Relaxed point defects in SrY2Co2Si3O12 (I41/acd)

Each is one defect in a periodic cell, named by the atoms that it adds and removes. Nearby atoms may have rearranged, and its site needn't be the most stable one. Unless it was free, the lattice is the bulk crystal's, which may come from another functional.

One O vacancy (Co8O47Si12Sr4Y8), relaxed in r2SCAN+U:
79
Lattice="6.0593 6.0593 -6.1856 6.0593 6.0593 6.1856 6.0593 -6.0593 6.1856" pbc="T T T"
O 7.135 3.783 -3.651
Y 7.521 6.055 -3.099
O 9.506 4.977 -2.481
O 5.542 5.496 -1.987
Sr 6.058 3.047 -1.552
O 8.523 2.572 -1.16
O 3.581 3.537 -1.133
O 9.642 8.587 -1.117
O 7.997 6.452 -0.649
O 11.364 4.099 -0.541
Co 12.089 0.004 0
Co 6.267 0.096 0.046
Si 8.913 1.424 0.001
Y 3.037 1.559 -0.003
Y 9.088 4.461 0.007
Co 6.06 6.059 -0.002
Co 12.094 6.064 0.035
Si 9.081 7.523 0.005
O 5.331 1.94 0.537
O 11.363 10.169 0.55
O 1.947 -0.4 0.631
O 6.803 4.106 0.561
O 10.161 6.455 0.656
O 9.57 2.499 1.119
Sr 12.088 3.015 1.55
Si 12.111 9.091 1.547
Si 6.064 3.016 1.55
O 5.62 -0.522 1.98
O 11.616 0.565 1.965
O 12.601 5.495 1.978
O 9.446 -1.045 2.402
O 3.444 1.095 2.437
O 7.127 2.237 2.546
O 4.981 3.762 2.544
O 8.676 4.962 2.471
O 11.03 8.35 2.549
Co 3.03 -3.026 3.093
Si 4.516 0.012 3.083
Si 10.549 0.009 3.076
Co 3.027 3.025 3.086
Co 9.071 3.012 3.082
Y 10.653 6.041 3.141
Si 7.606 6.057 3.099
Si 13.672 6.058 3.083
Co 9.087 9.087 3.08
Y 7.504 -0.039 3.237
O 13.2 2.29 3.644
O 7.136 -2.301 3.668
O 11.036 3.772 3.651
O 14.741 4.962 3.713
O 8.679 7.144 3.744
O 9.488 1.081 3.76
O 5.535 0.563 4.247
O 6.541 5.502 4.221
O 12.627 6.624 4.215
Sr 6.063 3.037 4.643
Si 12.127 3.041 4.647
Si 6.044 -3.052 4.655
O 8.541 3.533 5.066
O 7.988 -0.403 5.563
O 12.884 4.13 5.64
O 10.215 5.665 5.562
O 16.16 6.446 5.573
O 6.791 -4.128 5.651
O 11.389 1.961 5.65
Si 9.086 -1.479 6.191
Y 9.098 1.586 6.203
Y 15.144 4.475 6.159
Si 9.113 4.598 6.182
O 6.798 1.95 6.736
O 10.175 -0.405 6.823
O 8.522 -2.537 7.305
O 14.579 2.523 7.312
O 9.662 3.538 7.312
Sr 12.122 3.049 7.74
O 12.615 0.559 8.156
O 8.682 1.085 8.623
Y 10.653 0 9.278
O 11.038 2.267 9.828
